Relaxed crystal structures

La2MgSiN4 (P21/m), relaxed in r2SCAN+rVV10:
{"group": "P2_1/m", "cell": {"a": 5.884, "b": 5.677, "c": 6.786, "beta": 104.7}, "sites": [["La", "2e", 0.2521, 0.25, 0.5488], ["La", "2e", 0.2481, 0.25, 0.0521], ["Mg", "2e", 0.7849, 0.25, 0.2014], ["Si", "2e", 0.7856, 0.25, 0.7055], ["N", "2e", 0.6284, 0.25, 0.4459], ["N", "2e", 0.5984, 0.25, 0.8783], ["N", "4f", 0.9759, 0.011, 0.7565]]}

Ac2MgSiN4 (P21/m), relaxed in r2SCAN+rVV10:
{"group": "P2_1/m", "cell": {"a": 6.042, "b": 5.775, "c": 6.987, "beta": 104.13}, "sites": [["Ac", "2e", 0.2563, 0.25, 0.5478], ["Ac", "2e", 0.2523, 0.25, 0.0511], ["Mg", "2e", 0.7939, 0.25, 0.2072], ["Si", "2e", 0.7963, 0.25, 0.7094], ["N", "2e", 0.6478, 0.25, 0.4556], ["N", "2e", 0.6128, 0.25, 0.8798], ["N", "4f", 0.98, 0.0127, 0.7582]]}

La2MgSiN4 (P21/m), relaxed in r2SCAN+rVV10:
{"group": "P2_1/m", "cell": {"a": 7.609, "b": 5.697, "c": 10.185, "beta": 96.79}, "sites": [["La", "2e", 0.1541, 0.25, 0.0972], ["La", "2e", 0.4156, 0.25, 0.8478], ["La", "2e", 0.6623, 0.25, 0.5905], ["La", "2e", 0.9076, 0.25, 0.3442], ["Mg", "2e", 0.7394, 0.25, 0.0409], ["Mg", "2e", 0.483, 0.25, 0.2975], ["Si", "2e", 0.0036, 0.25, 0.7939], ["Si", "2e", 0.2445, 0.25, 0.5537], ["N", "2e", 0.7818, 0.25, 0.8312], ["N", "2e", 0.0264, 0.25, 0.6153], ["N", "2e", 0.2367, 0.25, 0.3803], ["N", "2e", 0.4744, 0.25, 0.0901], ["N", "4f", 0.1174, 0.0114, 0.8662], ["N", "4f", 0.3628, 0.0101, 0.6194]]}

La2YMgSiN5 (P-1), relaxed in r2SCAN+rVV10:
{"group": "P-1", "cell": {"a": 5.869, "b": 6.929, "c": 8.146, "alpha": 89.97, "beta": 118.45, "gamma": 73.72}, "sites": [["Y", "1a", 0, 0, 0], ["Y", "1c", 0, 0.5, 0], ["La", "2i", 0.3541, 0.9215, 0.7441], ["La", "2i", 0.3433, 0.4051, 0.7517], ["Si", "2i", 0.1473, 0.2154, 0.3295], ["Mg", "2i", 0.2261, 0.6998, 0.3895], ["N", "2i", 0.2952, 0.9632, 0.3157], ["N", "2i", 0.3323, 0.3858, 0.3369], ["N", "2i", 0.8156, 0.3027, 0.0998], ["N", "2i", 0.7796, 0.7954, 0.0831], ["N", "2i", 0.0198, 0.2513, 0.4859]]}

La2MgScSiN5 (P-1), relaxed in r2SCAN+rVV10:
{"group": "P-1", "cell": {"a": 5.852, "b": 6.758, "c": 7.911, "alpha": 90.13, "beta": 117.79, "gamma": 73.64}, "sites": [["Sc", "1a", 0, 0, 0], ["Sc", "1c", 0, 0.5, 0], ["La", "2i", 0.3668, 0.9144, 0.747], ["La", "2i", 0.3595, 0.4029, 0.751], ["Si", "2i", 0.135, 0.2184, 0.3161], ["Mg", "2i", 0.178, 0.7077, 0.3577], ["N", "2i", 0.289, 0.9597, 0.3022], ["N", "2i", 0.3139, 0.393, 0.318], ["N", "2i", 0.8147, 0.3017, 0.0846], ["N", "2i", 0.7901, 0.7935, 0.0815], ["N", "2i", 0.0183, 0.251, 0.4822]]}

Ac2MgSiN4 (P21/m), relaxed in r2SCAN+rVV10:
{"group": "P2_1/m", "cell": {"a": 7.857, "b": 5.793, "c": 15.682, "beta": 97.48}, "sites": [["Ac", "2e", 0.1242, 0.25, 0.9353], ["Ac", "2e", 0.4623, 0.25, 0.1051], ["Ac", "2e", 0.797, 0.25, 0.2675], ["Ac", "2e", 0.122, 0.25, 0.4323], ["Ac", "2e", 0.4656, 0.25, 0.6], ["Ac", "2e", 0.7985, 0.25, 0.7696], ["Si", "2e", 0.0656, 0.25, 0.1335], ["Mg", "2e", 0.3935, 0.25, 0.3004], ["Mg", "2e", 0.73, 0.25, 0.4701], ["Si", "2e", 0.0796, 0.25, 0.635], ["Si", "2e", 0.3981, 0.25, 0.7982], ["Mg", "2e", 0.73, 0.25, 0.9673], ["N", "2e", 0.8376, 0.25, 0.1011], ["N", "2e", 0.1255, 0.25, 0.2471], ["N", "2e", 0.4548, 0.25, 0.4357], ["N", "2e", 0.8518, 0.25, 0.6094], ["N", "2e", 0.1639, 0.25, 0.7538], ["N", "2e", 0.4496, 0.25, 0.9143], ["N", "4f", 0.1601, 0.0143, 0.0883], ["N", "4f", 0.1657, 0.0139, 0.5884], ["N", "4f", 0.4914, 0.0105, 0.7575]]}

Ac5Mg2AlSi2N10 (P21/m), relaxed in r2SCAN+rVV10:
{"group": "P2_1/m", "cell": {"a": 7.869, "b": 5.793, "c": 13.585, "beta": 108.32}, "sites": [["Ac", "2e", 0.0959, 0.25, 0.9206], ["Ac", "2e", 0.5017, 0.25, 0.1246], ["Ac", "2e", 0.9014, 0.25, 0.3192], ["Ac", "2e", 0.2988, 0.25, 0.5198], ["Ac", "2e", 0.7032, 0.25, 0.7233], ["Si", "2e", 0.1224, 0.25, 0.1616], ["Mg", "2e", 0.5204, 0.25, 0.3624], ["Al", "2e", 0.9257, 0.25, 0.5622], ["Si", "2e", 0.3173, 0.25, 0.7597], ["Mg", "2e", 0.7181, 0.25, 0.9618], ["N", "2e", 0.8827, 0.25, 0.1216], ["N", "2e", 0.2272, 0.25, 0.3004], ["N", "2e", 0.6654, 0.25, 0.5262], ["N", "2e", 0.073, 0.25, 0.7129], ["N", "2e", 0.419, 0.25, 0.9], ["N", "4f", 0.1992, 0.0149, 0.1074], ["N", "4f", 0.3945, 0.0129, 0.708], ["N", "2c", 0, 0, 0.5]]}

Ac2MgSiN4 (P3121), relaxed in r2SCAN+rVV10:
{"group": "P3_121", "cell": {"a": 5.744, "c": 13.185}, "sites": [["Ac", "6c", 0.3465, -0.0013, 0.5834], ["Mg", "3a", 0.4228, 0, "1/3"], ["Si", "3b", 0.4204, 0, "5/6"], ["N", "6c", 0.4585, 0.3259, 0.405], ["N", "6c", 0.4035, 0.2664, 0.8889]]}

Ac2MgSiN4 (P21/m), relaxed in r2SCAN:
{"group": "P2_1/m", "cell": {"a": 6.044, "b": 5.79, "c": 7.028, "beta": 103.62}, "sites": [["Ac", "2e", 0.2569, 0.25, 0.5454], ["Ac", "2e", 0.2503, 0.25, 0.0477], ["Mg", "2e", 0.7941, 0.25, 0.21], ["Si", "2e", 0.7971, 0.25, 0.711], ["N", "2e", 0.6509, 0.25, 0.4596], ["N", "2e", 0.6124, 0.25, 0.8801], ["N", "4f", 0.9806, 0.0129, 0.7588]]}

Ac2MgSiN4 (P3121), relaxed in r2SCAN:
{"group": "P3_121", "cell": {"a": 5.76, "c": 13.219}, "sites": [["Ac", "6c", 0.3469, -0.0014, 0.5835], ["Mg", "3a", 0.4235, 0, "1/3"], ["Si", "3b", 0.4209, 0, "5/6"], ["N", "6c", 0.4586, 0.3259, 0.4051], ["N", "6c", 0.4036, 0.266, 0.8889]]}

LaAc4Mg2AlSi2N10 (P21/m), relaxed in r2SCAN+rVV10:
{"group": "P2_1/m", "cell": {"a": 7.934, "b": 5.769, "c": 13.383, "beta": 108.41}, "sites": [["Ac", "2e", 0.0885, 0.25, 0.9201], ["La", "2e", 0.49, 0.25, 0.123], ["Ac", "2e", 0.8951, 0.25, 0.3143], ["Ac", "2e", 0.2934, 0.25, 0.5178], ["Ac", "2e", 0.6962, 0.25, 0.7225], ["Si", "2e", 0.1312, 0.25, 0.1636], ["Mg", "2e", 0.5233, 0.25, 0.3622], ["Al", "2e", 0.9276, 0.25, 0.5636], ["Si", "2e", 0.3203, 0.25, 0.7653], ["Mg", "2e", 0.7127, 0.25, 0.9656], ["N", "2e", 0.896, 0.25, 0.1206], ["N", "2e", 0.2316, 0.25, 0.3039], ["N", "2e", 0.6697, 0.25, 0.5256], ["N", "2e", 0.0778, 0.25, 0.7153], ["N", "2e", 0.4163, 0.25, 0.9074], ["N", "4f", 0.2098, 0.0163, 0.108], ["N", "4f", 0.3975, 0.0113, 0.7135], ["N", "2c", 0, 0, 0.5]]}

La2MgSiN4 (P3121), relaxed in r2SCAN+rVV10:
{"group": "P3_121", "cell": {"a": 5.609, "c": 12.924}, "sites": [["La", "6c", 0.3498, 0.0014, 0.583], ["Mg", "3a", 0.4196, 0, "1/3"], ["Si", "3b", 0.4132, 0, "5/6"], ["N", "6c", 0.4546, 0.335, 0.4017], ["N", "6c", 0.3967, 0.2764, 0.8852]]}

Ac2MgSiN4 (I-4), relaxed in r2SCAN+rVV10:
{"group": "I-4", "cell": {"a": 5.738, "c": 7.309}, "sites": [["Si", "2a", 0, 0, 0], ["Ac", "2b", 0, 0, 0.5], ["Mg", "2c", 0, 0.5, 0.25], ["Ac", "2d", 0, 0.5, 0.75], ["N", "8g", 0.1601, 0.2196, 0.1185]]}

Ac2MgSiN4 (Pnma), relaxed in r2SCAN+rVV10:
{"group": "Pnma", "cell": {"a": 11.768, "b": 5.778, "c": 6.947}, "sites": [["Ac", "4c", 0.1194, 0.75, 0.892], ["Ac", "4c", 0.1268, 0.75, 0.3884], ["Mg", "4c", 0.1472, 0.25, 0.6391], ["Si", "4c", 0.1477, 0.25, 0.1381], ["N", "4c", 0.0697, 0.25, 0.9169], ["N", "4c", 0.061, 0.25, 0.3549], ["N", "8d", 0.2388, 0.0119, 0.1402]]}
